Relaxed point defects in GaB4As5 (I-4)

Each is one defect in a periodic cell, named by the atoms that it adds and removes. Nearby atoms may have rearranged, and its site needn't be the most stable one. Unless it was free, the lattice is the bulk crystal's, which may come from another functional.

One interstitial H atom (As40B32Ga8H, charge +1), loosely relaxed in HSE06:
81
Lattice="-7.8106 7.8106 0 -7.8106 -7.8106 0 -7.8106 0 9.9172" pbc="T T T"
B -9.301 -3.125 0.005
Ga -7.793 0 0.008
B -3.131 1.528 0.003
B -6.29 3.136 0.024
B -9.303 4.692 0.015
As -5.545 -3.04 1.034
As -10.016 -4.753 1.079
As -13.406 -3.036 1.092
As -9.988 3.04 1.082
As -11.684 -0.012 1.237
As -3.897 0.002 1.242
As -8.656 -1.724 1.398
As -14.688 1.709 1.38
As -6.937 1.705 1.403
As -8.662 6.103 1.407
B -8.616 -5.468 2.424
B -6.955 -2.405 2.397
Ga -11.712 -3.905 2.496
B -14.828 -2.393 2.474
B -10.181 -0.779 2.509
B -13.18 0.77 2.498
B -5.404 0.777 2.49
B -8.573 2.4 2.474
Ga -11.679 3.908 2.471
B -10.199 7.031 2.49
As -7.527 -4.102 3.484
As -13.92 -0.851 3.562
As -6.084 -0.881 3.56
As -17.329 0.85 3.567
As -9.492 0.861 3.568
As -7.801 3.904 3.719
As -12.581 -5.615 3.881
As -10.911 -2.167 3.892
As -12.513 2.187 3.869
As -10.836 5.607 3.878
H -8.493 -3.031 4.361
B -10.934 -6.293 4.939
B -12.475 6.303 4.946
B -14.104 -4.674 4.973
B -12.523 -1.476 4.969
Ga -15.619 0 4.964
Ga -7.79 -0.001 4.96
B -10.897 1.506 4.965
B -14.042 3.095 4.985
B -9.301 4.686 4.971
B -9.509 -3.005 5.155
As -13.417 -3.036 6.048
As -9.998 3.05 6.05
As -13.423 4.781 6.042
As -10.006 -4.776 6.062
As -19.514 -0.001 6.197
As -11.713 0.015 6.217
As -16.476 -1.709 6.356
As -8.691 -1.632 6.431
As -14.751 1.7 6.36
As -6.932 1.71 6.358
B -13.205 -7.027 7.446
Ga -11.711 -3.887 7.448
B -14.831 -2.388 7.43
B -18.001 -0.774 7.447
B -16.381 2.408 7.441
B -8.578 2.406 7.432
Ga -11.713 3.905 7.439
B -14.843 5.419 7.442
B -10.212 -0.727 7.498
B -13.216 0.794 7.458
As -13.904 -0.857 8.52
As -17.308 0.858 8.524
As -9.52 0.9 8.55
As -13.889 6.951 8.524
As -15.607 -3.903 8.67
As -15.61 3.907 8.69
As -18.651 -2.201 8.827
As -10.834 -2.187 8.839
As -20.363 2.195 8.823
As -12.582 2.209 8.843
B -14.081 -4.672 9.901
B -20.284 -1.508 9.912
B -12.469 -1.487 9.892
B -18.725 1.51 9.906
Ga -15.62 7.799 9.91

One interstitial H atom (As40B32Ga8H, atomic moments summing to 0.6 μB), loosely relaxed in HSE06:
81
Lattice="-7.8106 7.8106 0 -7.8106 -7.8106 0 -7.8106 0 9.9172" pbc="T T T"
B -9.295 -3.123 0.017
Ga -7.8 -0.008 0.014
B -3.122 1.541 0.015
B -6.29 3.141 0.02
B -9.305 4.688 0.013
As -5.546 -3.032 1.035
As -9.997 -4.751 1.102
As -13.401 -3.038 1.096
As -9.992 3.038 1.083
As -11.688 -0.014 1.239
As -3.894 0.005 1.243
As -14.704 1.662 1.341
As -8.652 -1.725 1.421
As -6.933 1.706 1.398
As -8.665 6.1 1.398
B -8.552 -5.484 2.398
B -6.943 -2.406 2.41
Ga -11.694 -3.885 2.511
B -14.832 -2.391 2.47
B -10.191 -0.782 2.515
B -13.188 0.772 2.489
B -5.4 0.782 2.496
B -8.57 2.398 2.471
Ga -11.692 3.902 2.477
B -10.192 7.038 2.493
As -7.42 -4.127 3.438
As -6.08 -0.878 3.561
As -13.946 -0.838 3.56
As -17.327 0.874 3.557
As -9.477 0.853 3.566
As -7.801 3.905 3.718
As -12.577 -5.604 3.879
As -10.948 -2.137 3.921
As -12.487 2.165 3.876
As -10.832 5.606 3.873
H -8.648 -3.121 4.402
B -10.931 -6.277 4.944
B -12.469 6.303 4.944
B -14.105 -4.671 4.975
B -12.559 -1.453 4.966
Ga -15.634 0.022 4.964
Ga -7.786 -0.019 4.965
B -10.877 1.486 4.961
B -14.002 3.086 4.964
B -9.3 4.685 4.971
B -9.569 -2.957 5.18
As -13.422 -3.028 6.049
As -9.994 3.042 6.048
As -13.416 4.77 6.027
As -10.027 -4.752 6.069
As -19.509 0.003 6.193
As -11.715 0.015 6.225
As -16.475 -1.704 6.354
As -8.713 -1.624 6.441
As -14.742 1.719 6.356
As -6.936 1.706 6.354
B -13.205 -7.028 7.442
B -14.833 -2.386 7.432
B -18.001 -0.772 7.449
B -16.389 2.416 7.428
B -8.576 2.408 7.438
Ga -11.71 3.911 7.435
B -14.845 5.413 7.417
Ga -11.718 -3.894 7.453
B -10.208 -0.717 7.512
B -13.217 0.801 7.463
As -13.9 -0.854 8.521
As -17.307 0.864 8.521
As -13.884 6.931 8.5
As -9.517 0.904 8.561
As -15.604 -3.901 8.677
As -15.611 3.909 8.68
As -18.642 -2.204 8.832
As -10.833 -2.187 8.837
As -20.371 2.194 8.828
As -12.573 2.216 8.846
B -14.084 -4.68 9.911
B -20.283 -1.513 9.907
B -12.464 -1.488 9.887
B -18.729 1.507 9.905
Ga -15.6 7.776 9.883

One interstitial H atom (As40B32Ga8H, charge -1), loosely relaxed in HSE06:
81
Lattice="-7.8106 7.8106 0 -7.8106 -7.8106 0 -7.8106 0 9.9172" pbc="T T T"
B -9.299 4.693 0.007
Ga -15.555 0.091 0.079
As -10.091 -4.742 1.011
As -5.586 -3.063 1.061
As -9.992 3.037 1.069
As -5.65 4.787 1.059
As -11.656 -0.034 1.222
As -3.905 -0.006 1.225
As -8.64 -1.738 1.383
As -6.941 1.693 1.382
As -8.672 6.131 1.381
As -14.679 1.774 1.486
Ga -11.758 -3.878 2.446
B -13.138 0.753 2.429
B -14.854 -2.381 2.456
B -7.004 -2.432 2.453
B -10.159 -0.795 2.472
B -5.408 0.773 2.482
B -8.574 2.395 2.458
Ga -11.705 3.885 2.468
B -10.217 7.019 2.481
B -9.224 -5.129 2.841
H -10.102 -4.665 3.52
As -13.88 -0.856 3.524
As -6.095 -0.884 3.546
As -9.49 0.85 3.547
As -17.379 0.816 3.6
As -7.798 -3.908 3.73
As -7.802 3.902 3.704
As -12.575 -5.622 3.865
As -10.83 -2.2 3.864
As -12.552 2.167 3.853
As -10.851 5.592 3.866
B -12.476 -1.506 4.928
Ga -15.598 -0.005 4.912
B -10.909 1.501 4.936
B -14.092 3.101 4.944
B -12.49 6.287 4.944
B -10.965 -6.35 4.983
B -14.1 -4.687 4.955
B -9.273 -3.084 5
Ga -7.789 -0.008 4.952
B -9.305 4.678 4.958
As -9.977 -4.778 6.025
As -13.395 -3.052 6.026
As -9.991 3.03 6.033
As -13.42 4.751 6.027
As -19.544 -0.027 6.215
As -11.696 -0.01 6.189
As -16.462 -1.711 6.333
As -14.748 1.687 6.333
As -6.93 1.7 6.349
As -8.66 -1.689 6.375
Ga -11.677 -3.918 7.417
B -14.821 -2.415 7.412
B -18.004 -0.786 7.433
B -13.213 0.769 7.428
B -16.384 2.387 7.418
B -8.574 2.388 7.425
Ga -11.704 3.894 7.421
B -14.827 5.41 7.425
B -13.221 -7.051 7.458
B -10.183 -0.766 7.462
As -13.9 -0.878 8.504
As -17.303 0.848 8.507
As -9.482 0.853 8.54
As -13.929 6.943 8.537
As -15.581 -3.933 8.671
As -15.614 3.894 8.667
As -18.643 -2.213 8.811
As -10.837 -2.204 8.825
As -20.353 2.191 8.805
As -12.577 2.185 8.811
B -14.05 -4.723 9.908
B -17.103 -3.138 9.9
B -20.286 -1.514 9.891
B -12.481 -1.513 9.897
Ga -15.604 -0.022 9.906
B -18.718 1.496 9.887
B -10.938 1.501 9.874
B -14.106 3.122 9.915
